Relaxed structures from a DFT study of RuCpEt(CO)2 adsorbed on β-Si3N4(0001) with 6.0 F and 6.0 NH per nm²

They can include metastable forms and reference structures, such as a clean host or a free molecule. Learned potentials proposed many of the starting structures, and made any amorphous part.

A slab (C9F9H37N60O2RuSi45), relaxed in r2SCAN+rVV10 with the first 60 atoms held:
163
Lattice="13.1581 0 0 -6.5791 11.3953 0 0 0 29" pbc="T T F"
H 10.907 0.976 5
H 6.859 1.361 5
H 1.971 1.461 5
H 4.328 4.775 5
H 0.28 5.159 5
H 8.55 5.26 5
H -2.251 8.573 5
H 6.859 8.957 5
H 1.971 9.058 5
H 4.546 1.866 5.36
H -0.657 2.727 5.36
H 9.268 3.005 5.359
H -2.033 5.664 5.36
H 5.922 6.525 5.36
H 2.689 6.803 5.359
H 4.546 9.463 5.36
H -0.657 10.323 5.36
H -3.89 10.602 5.359
N 8.772 0 6.197
Si 10.487 0.212 6.197
Si 7.731 1.379 6.197
Si 1.52 2.207 6.197
N -0.203 2.392 6.197
N 4.609 2.426 6.197
N 8.752 2.779 6.197
N 2.193 3.798 6.197
Si 3.908 4.011 6.197
Si 1.152 5.177 6.197
Si 8.099 6.006 6.197
N -1.97 6.225 6.197
N 6.376 6.191 6.197
N 2.173 6.577 6.197
N -4.386 7.597 6.197
Si -2.672 7.809 6.197
Si 7.731 8.975 6.197
Si 1.52 9.804 6.197
N -0.203 9.989 6.197
N 4.609 10.023 6.197
N -4.406 10.375 6.197
N 4.386 0 7.649
N 10.985 1.02 7.649
N 1.97 1.372 7.649
N 6.782 1.406 7.649
Si 5.059 1.591 7.649
Si -1.152 2.42 7.649
Si 9.251 3.586 7.649
N -2.193 3.799 7.649
N 4.406 4.818 7.649
N 0.203 5.205 7.649
N 8.549 5.171 7.649
Si -1.52 5.389 7.649
Si 5.427 6.218 7.649
Si 2.672 7.384 7.649
N 4.386 7.597 7.649
N -2.173 8.617 7.649
N 1.97 8.969 7.649
N 6.782 9.003 7.649
Si 5.059 9.188 7.649
Si -1.152 10.017 7.649
Si -3.908 11.183 7.649
N 8.771 0 9.103
Si 10.488 0.202 9.092
Si 7.738 1.386 9.093
Si 1.51 2.209 9.094
N -0.218 2.388 9.104
N 4.621 2.414 9.104
N 8.755 2.795 9.104
N 2.193 3.797 9.105
Si 3.91 3.998 9.093
Si 1.161 5.183 9.092
Si 8.088 6.01 9.092
N -1.958 6.215 9.103
N 6.359 6.185 9.106
N 2.177 6.592 9.104
N -4.387 7.598 9.104
Si -2.67 7.8 9.091
Si 7.739 8.984 9.094
Si 1.509 9.808 9.091
N -0.219 9.981 9.104
N 4.621 10.012 9.105
N -4.402 10.392 9.105
N 10.947 1.03 10.535
N 1.992 1.396 10.539
N 6.793 1.376 10.537
N 4.372 4.82 10.54
N 0.214 5.175 10.536
N 8.572 5.198 10.536
N -2.206 8.622 10.536
N 1.996 8.995 10.533
N 6.794 8.973 10.54
Si 5.076 1.587 10.573
Si -1.165 2.408 10.567
Si 9.244 3.604 10.569
Si -1.502 5.388 10.567
Si 5.415 6.201 10.572
Si 2.665 7.401 10.569
Si 5.077 9.187 10.572
Si -1.16 10.001 10.573
Si -3.911 11.198 10.574
N -2.194 3.801 10.667
N 4.386 7.596 10.677
N -2.19 11.392 10.669
N -0.147 2.362 11.941
N 8.695 2.748 11.944
N 6.435 6.146 11.948
N -1.969 6.295 11.945
N 2.106 6.543 11.946
N -0.137 9.937 11.948
N 4.611 10.101 11.944
Si 10.463 0.235 11.982
Si 7.729 1.36 11.982
Si 1.538 2.216 11.984
N 4.599 2.486 11.951
Si 3.884 4.018 11.984
Si 1.147 5.146 11.98
Si 8.12 6.015 11.98
Si -2.702 7.821 11.973
Si 7.73 8.954 11.984
Si 1.552 9.819 11.976
N -4.458 10.339 11.952
N 8.77 0.005 12.132
N 2.19 3.796 12.135
N 8.766 7.595 12.133
H 4.565 1.93 12.8
H -0.617 2.576 12.812
H 9.136 3.025 12.813
H -1.984 5.753 12.8
H 5.968 6.383 12.814
H 2.595 6.788 12.798
H 4.643 9.581 12.812
H -0.59 10.226 12.808
H -3.986 10.612 12.808
F 2.084 8.995 13.237
F 10.928 1.075 13.253
F 2.01 1.402 13.264
F 6.77 1.354 13.25
F 4.338 4.871 13.254
F 0.189 5.134 13.257
F 8.626 5.201 13.256
F -2.245 8.646 13.26
F 6.769 8.926 13.258
O 4.381 0.053 14.286
H -0.054 7.757 14.251
C -1.436 10.961 15.011
C -0.036 7.973 15.307
O 8.513 0.709 15.592
H 2.119 8.343 15.704
C 1.069 11.374 15.802
H -2.193 7.835 15.893
C 1.11 8.276 16.078
Ru -0.251 10.117 16.136
C -1.169 8.015 16.181
H 4.879 1.72 16.653
H 6.499 1.884 17.32
C 0.702 8.503 17.43
C 5.511 1.458 17.504
C -0.709 8.327 17.484
C -1.01 11.355 17.727
H -2.01 10.968 17.941
H 1.349 8.737 18.26
H 5.097 1.967 18.383
H -1.328 8.449 18.359
H -0.372 11.122 18.584

A slab (C9F9H37N60O2RuSi45), relaxed in r2SCAN+rVV10 with the first 60 atoms held:
163
Lattice="13.1581 0 0 -6.5791 11.3953 0 0 0 29" pbc="T T F"
H 10.907 0.976 5
H 6.859 1.361 5
H 1.971 1.461 5
H 4.328 4.775 5
H 0.28 5.159 5
H 8.55 5.26 5
H -2.251 8.573 5
H 6.859 8.957 5
H 1.971 9.058 5
H 4.546 1.866 5.36
H -0.657 2.727 5.36
H 9.268 3.005 5.359
H -2.033 5.664 5.36
H 5.922 6.525 5.36
H 2.689 6.803 5.359
H 4.546 9.463 5.36
H -0.657 10.323 5.36
H -3.89 10.602 5.359
N 8.772 0 6.197
Si 10.487 0.212 6.197
Si 7.731 1.379 6.197
Si 1.52 2.207 6.197
N -0.203 2.392 6.197
N 4.609 2.426 6.197
N 8.752 2.779 6.197
N 2.193 3.798 6.197
Si 3.908 4.011 6.197
Si 1.152 5.177 6.197
Si 8.099 6.006 6.197
N -1.97 6.225 6.197
N 6.376 6.191 6.197
N 2.173 6.577 6.197
N -4.386 7.597 6.197
Si -2.672 7.809 6.197
Si 7.731 8.975 6.197
Si 1.52 9.804 6.197
N -0.203 9.989 6.197
N 4.609 10.023 6.197
N -4.406 10.375 6.197
N 4.386 0 7.649
N 10.985 1.02 7.649
N 1.97 1.372 7.649
N 6.782 1.406 7.649
Si 5.059 1.591 7.649
Si -1.152 2.42 7.649
Si 9.251 3.586 7.649
N -2.193 3.799 7.649
N 4.406 4.818 7.649
N 0.203 5.205 7.649
N 8.549 5.171 7.649
Si -1.52 5.389 7.649
Si 5.427 6.218 7.649
Si 2.672 7.384 7.649
N 4.386 7.597 7.649
N -2.173 8.617 7.649
N 1.97 8.969 7.649
N 6.782 9.003 7.649
Si 5.059 9.188 7.649
Si -1.152 10.017 7.649
Si -3.908 11.183 7.649
N 8.772 -0.001 9.104
Si 10.488 0.201 9.092
Si 7.739 1.385 9.091
Si 1.51 2.21 9.093
N -0.219 2.386 9.104
N 4.623 2.417 9.104
N 8.754 2.793 9.102
N 2.193 3.797 9.103
Si 3.909 4 9.091
Si 1.16 5.183 9.092
Si 8.089 6.011 9.092
N -1.959 6.214 9.104
N 6.36 6.186 9.104
N 2.177 6.592 9.105
N -4.385 7.598 9.105
Si -2.668 7.8 9.094
Si 7.74 8.984 9.093
Si 1.508 9.807 9.094
N -0.219 9.984 9.105
N 4.622 10.012 9.106
N -4.402 10.392 9.105
N 10.95 1.026 10.536
N 1.991 1.397 10.538
N 6.794 1.375 10.536
N 4.37 4.828 10.533
N 0.213 5.167 10.535
N 8.569 5.195 10.536
N -2.205 8.623 10.539
N 1.99 8.994 10.539
N 6.797 8.973 10.54
Si 5.077 1.592 10.573
Si -1.164 2.405 10.569
Si 9.243 3.602 10.567
Si -1.503 5.384 10.567
Si 5.416 6.204 10.57
Si 2.664 7.4 10.572
Si 5.081 9.186 10.572
Si -1.163 10.006 10.574
Si -3.912 11.199 10.574
N 4.387 0.004 10.668
N 10.963 3.796 10.667
N 4.387 7.598 10.677
N -0.148 2.358 11.944
N 4.62 2.51 11.948
N 8.691 2.744 11.944
N 6.439 6.149 11.946
N -1.972 6.288 11.941
N 2.105 6.54 11.944
N 4.618 10.097 11.948
Si 10.468 0.227 11.98
Si 7.735 1.346 11.973
Si 1.537 2.216 11.982
Si 3.878 4.031 11.976
Si 1.144 5.146 11.982
Si 8.128 6.018 11.98
Si -2.688 7.82 11.984
Si 7.737 8.952 11.984
Si 1.539 9.814 11.984
N -0.146 9.962 11.952
N -4.453 10.338 11.951
N 2.19 3.795 12.133
N -4.383 7.596 12.135
N 2.197 11.391 12.132
H 4.592 1.971 12.807
H -0.61 2.598 12.813
H 9.167 3.002 12.8
H -1.923 5.774 12.812
H 5.982 6.449 12.798
H 2.539 6.829 12.812
H 4.646 9.573 12.814
H -0.618 10.234 12.808
H -3.955 10.585 12.8
F 4.327 4.904 13.237
F 10.919 1.071 13.256
F 6.793 1.328 13.26
F 2.021 1.39 13.252
F 0.185 5.129 13.254
F 8.617 5.194 13.257
F -2.219 8.635 13.265
F 6.77 8.917 13.254
F 2.043 8.995 13.258
H 6.472 3.64 14.253
O -2.246 11.361 14.273
C 4.399 0.863 15.004
C 6.275 3.567 15.31
O 1.684 3.071 15.725
H 4.841 5.226 15.666
H 7.512 1.806 15.939
C 2.776 2.746 15.886
C 5.421 4.407 16.06
Ru 4.552 2.292 16.151
C 6.824 2.593 16.206
H -1.827 10.467 17.043
C 5.434 3.967 17.422
C 6.317 2.855 17.502
H 2.887 0.644 17.555
C 3.916 0.96 17.724
C -1.77 11.139 17.901
H 5.86 0.011 18.03
H 4.896 4.415 18.242
H 6.532 2.286 18.392
H 3.918 1.584 18.621
H -2.069 10.561 18.784

A slab (C9F9H37N60O2RuSi45), relaxed in r2SCAN+rVV10 with the first 60 atoms held:
163
Lattice="13.1581 0 0 -6.5791 11.3953 0 0 0 29" pbc="T T F"
H 10.907 0.976 5
H 6.859 1.361 5
H 1.971 1.461 5
H 4.328 4.775 5
H 0.28 5.159 5
H 8.55 5.26 5
H -2.251 8.573 5
H 6.859 8.957 5
H 1.971 9.058 5
H 4.546 1.866 5.36
H -0.657 2.727 5.36
H 9.268 3.005 5.359
H -2.033 5.664 5.36
H 5.922 6.525 5.36
H 2.689 6.803 5.359
H 4.546 9.463 5.36
H -0.657 10.323 5.36
H -3.89 10.602 5.359
N 8.772 0 6.197
Si 10.487 0.212 6.197
Si 7.731 1.379 6.197
Si 1.52 2.207 6.197
N -0.203 2.392 6.197
N 4.609 2.426 6.197
N 8.752 2.779 6.197
N 2.193 3.798 6.197
Si 3.908 4.011 6.197
Si 1.152 5.177 6.197
Si 8.099 6.006 6.197
N -1.97 6.225 6.197
N 6.376 6.191 6.197
N 2.173 6.577 6.197
N -4.386 7.597 6.197
Si -2.672 7.809 6.197
Si 7.731 8.975 6.197
Si 1.52 9.804 6.197
N -0.203 9.989 6.197
N 4.609 10.023 6.197
N -4.406 10.375 6.197
N 4.386 0 7.649
N 10.985 1.02 7.649
N 1.97 1.372 7.649
N 6.782 1.406 7.649
Si 5.059 1.591 7.649
Si -1.152 2.42 7.649
Si 9.251 3.586 7.649
N -2.193 3.799 7.649
N 4.406 4.818 7.649
N 0.203 5.205 7.649
N 8.549 5.171 7.649
Si -1.52 5.389 7.649
Si 5.427 6.218 7.649
Si 2.672 7.384 7.649
N 4.386 7.597 7.649
N -2.173 8.617 7.649
N 1.97 8.969 7.649
N 6.782 9.003 7.649
Si 5.059 9.188 7.649
Si -1.152 10.017 7.649
Si -3.908 11.183 7.649
N 8.773 0 9.104
Si 10.489 0.202 9.092
Si 7.739 1.386 9.093
Si 1.508 2.211 9.091
N -0.219 2.387 9.105
N 4.62 2.415 9.105
N 8.756 2.794 9.105
N 2.193 3.798 9.106
Si 3.91 4 9.093
Si 1.159 5.184 9.091
Si 8.09 6.008 9.094
N -1.957 6.214 9.105
N 6.361 6.183 9.104
N 2.177 6.592 9.103
N -4.386 7.596 9.103
Si -2.669 7.799 9.093
Si 7.739 8.982 9.092
Si 1.509 9.808 9.092
N -0.219 9.983 9.104
N 4.622 10.013 9.103
N -4.404 10.392 9.104
N 10.953 1.026 10.537
N 1.989 1.397 10.536
N 6.793 1.367 10.535
N 4.37 4.827 10.537
N 0.214 5.17 10.536
N 8.576 5.197 10.538
N -2.213 8.628 10.535
N 1.996 8.995 10.535
N 6.794 8.969 10.536
Si 5.078 1.587 10.57
Si -1.163 2.407 10.572
Si 9.243 3.6 10.575
Si -1.505 5.389 10.574
Si 5.419 6.203 10.571
Si 2.667 7.402 10.567
Si 5.078 9.183 10.567
Si -1.163 10.002 10.571
Si -3.915 11.197 10.571
N 4.385 0 10.675
N -2.193 3.799 10.675
N 4.388 7.595 10.67
N 4.611 2.5 11.944
N 8.683 2.742 11.944
N 6.44 6.15 11.945
N -1.962 6.303 11.946
N 2.113 6.544 11.942
N -0.14 9.945 11.944
N 4.608 10.09 11.941
N -4.474 10.342 11.947
Si 10.462 0.224 11.977
Si 7.724 1.349 11.985
Si 1.546 2.22 11.976
N -0.142 2.361 11.951
Si 3.888 4.028 11.981
Si 1.151 5.154 11.975
Si 8.129 6.014 11.985
Si -2.692 7.828 11.984
Si 7.727 8.945 11.982
Si 1.546 9.814 11.98
N 2.194 3.8 12.141
N -4.385 7.596 12.136
N 2.192 11.394 12.134
H 4.656 1.982 12.813
H -0.602 2.668 12.802
H 9.089 3.035 12.825
H -1.92 5.806 12.828
H 5.973 6.386 12.812
H 2.548 6.833 12.809
H 4.618 9.56 12.803
H -0.606 10.182 12.811
H -4.003 10.601 12.805
F 6.746 1.311 13.242
F 2.05 1.399 13.249
F -2.239 8.69 13.246
F 10.946 1.043 13.254
F 4.344 4.867 13.259
F 0.203 5.134 13.257
F 8.621 5.192 13.257
F 6.767 8.927 13.256
F 2.049 8.993 13.253
H -0.21 1.064 14.724
H 1.14 3.384 14.934
O 9.01 2.392 15.067
O -2.009 5.997 15.089
C 10.012 2.726 15.531
C -1.824 4.953 15.548
C -0.071 1.644 15.622
C 0.637 2.862 15.733
Ru -1.554 3.281 16.279
C -0.577 1.31 16.921
C 0.579 3.291 17.098
H 12.007 0.432 17.17
H 1.042 4.176 17.506
H 9.462 4.31 17.622
C -0.156 2.317 17.823
C 10.436 3.955 17.962
H -1.88 5.945 18.203
H 10.258 3.057 18.559
C -2.035 5.033 18.782
H -0.393 2.359 18.875
H -1.059 4.716 19.154
H -2.643 5.301 19.655

A slab (C9F9H37N60O2RuSi45), relaxed in r2SCAN+rVV10 with the first 60 atoms held:
163
Lattice="13.1581 0 0 -6.5791 11.3953 0 0 0 29" pbc="T T F"
H 10.907 0.976 5
H 6.859 1.361 5
H 1.971 1.461 5
H 4.328 4.775 5
H 0.28 5.159 5
H 8.55 5.26 5
H -2.251 8.573 5
H 6.859 8.957 5
H 1.971 9.058 5
H 4.546 1.866 5.36
H -0.657 2.727 5.36
H 9.268 3.005 5.359
H -2.033 5.664 5.36
H 5.922 6.525 5.36
H 2.689 6.803 5.359
H 4.546 9.463 5.36
H -0.657 10.323 5.36
H -3.89 10.602 5.359
N 8.772 0 6.197
Si 10.487 0.212 6.197
Si 7.731 1.379 6.197
Si 1.52 2.207 6.197
N -0.203 2.392 6.197
N 4.609 2.426 6.197
N 8.752 2.779 6.197
N 2.193 3.798 6.197
Si 3.908 4.011 6.197
Si 1.152 5.177 6.197
Si 8.099 6.006 6.197
N -1.97 6.225 6.197
N 6.376 6.191 6.197
N 2.173 6.577 6.197
N -4.386 7.597 6.197
Si -2.672 7.809 6.197
Si 7.731 8.975 6.197
Si 1.52 9.804 6.197
N -0.203 9.989 6.197
N 4.609 10.023 6.197
N -4.406 10.375 6.197
N 4.386 0 7.649
N 10.985 1.02 7.649
N 1.97 1.372 7.649
N 6.782 1.406 7.649
Si 5.059 1.591 7.649
Si -1.152 2.42 7.649
Si 9.251 3.586 7.649
N -2.193 3.799 7.649
N 4.406 4.818 7.649
N 0.203 5.205 7.649
N 8.549 5.171 7.649
Si -1.52 5.389 7.649
Si 5.427 6.218 7.649
Si 2.672 7.384 7.649
N 4.386 7.597 7.649
N -2.173 8.617 7.649
N 1.97 8.969 7.649
N 6.782 9.003 7.649
Si 5.059 9.188 7.649
Si -1.152 10.017 7.649
Si -3.908 11.183 7.649
N 8.771 0.001 9.103
Si 10.488 0.202 9.092
Si 7.738 1.386 9.093
Si 1.51 2.209 9.094
N -0.218 2.388 9.104
N 4.622 2.414 9.105
N 8.755 2.795 9.104
N 2.193 3.797 9.105
Si 3.91 3.998 9.093
Si 1.161 5.183 9.092
Si 8.088 6.01 9.092
N -1.958 6.215 9.103
N 6.359 6.185 9.105
N 2.177 6.592 9.104
N -4.387 7.598 9.104
Si -2.67 7.799 9.091
Si 7.739 8.984 9.093
Si 1.509 9.808 9.09
N -0.218 9.982 9.104
N 4.621 10.012 9.105
N -4.402 10.391 9.105
N 10.948 1.03 10.535
N 1.992 1.396 10.538
N 6.794 1.376 10.537
N 4.372 4.82 10.54
N 0.214 5.175 10.536
N 8.572 5.198 10.536
N -2.207 8.622 10.536
N 1.996 8.995 10.532
N 6.794 8.973 10.539
Si 5.076 1.587 10.574
Si -1.165 2.408 10.568
Si 9.245 3.604 10.569
Si -1.502 5.388 10.567
Si 5.415 6.201 10.572
Si 2.665 7.401 10.569
Si 5.076 9.186 10.572
Si -1.159 10.001 10.573
Si -3.911 11.198 10.574
N -2.194 3.801 10.668
N 4.386 7.596 10.676
N -2.19 11.392 10.669
N -0.147 2.361 11.941
N 8.695 2.747 11.944
N 6.435 6.146 11.948
N -1.969 6.296 11.945
N 2.106 6.543 11.945
N -0.136 9.937 11.948
N 4.612 10.101 11.944
Si 10.464 0.234 11.982
Si 7.729 1.359 11.982
Si 1.539 2.216 11.983
N 4.6 2.486 11.951
Si 3.885 4.018 11.984
Si 1.147 5.146 11.98
Si 8.12 6.014 11.98
Si -2.702 7.822 11.973
Si 7.729 8.954 11.984
Si 1.552 9.819 11.975
N -4.459 10.339 11.951
N 8.771 0.004 12.133
N 2.191 3.796 12.134
N 8.766 7.595 12.132
H 4.568 1.932 12.801
H -0.616 2.575 12.812
H 9.136 3.024 12.813
H -1.985 5.754 12.8
H 5.968 6.383 12.814
H 2.593 6.789 12.798
H 4.644 9.581 12.812
H -0.589 10.224 12.808
H -3.99 10.613 12.809
F 2.086 8.993 13.235
F 10.929 1.074 13.253
F 2.014 1.401 13.263
F 6.771 1.353 13.25
F 4.338 4.872 13.254
F 0.189 5.133 13.256
F 8.626 5.201 13.256
F -2.247 8.65 13.259
F 6.768 8.926 13.258
H -0.095 7.746 14.242
O 4.403 0.061 14.335
C -1.407 10.947 15.036
C -0.044 7.951 15.299
O 8.498 0.749 15.62
H 2.125 8.291 15.642
C 1.087 11.372 15.81
H -2.186 7.839 15.942
C 1.125 8.234 16.041
Ru -0.21 10.091 16.14
C -1.152 8.002 16.204
H 5.482 0.985 17.326
C 0.757 8.456 17.404
C -0.655 8.3 17.495
C -0.941 11.374 17.716
H -1.924 10.978 17.982
H 1.431 8.674 18.216
H -1.247 8.421 18.389
H 7.544 0.405 18.675
C 6.55 0.029 18.928
H 0.101 10.445 19.392
H 6.136 0.695 19.695
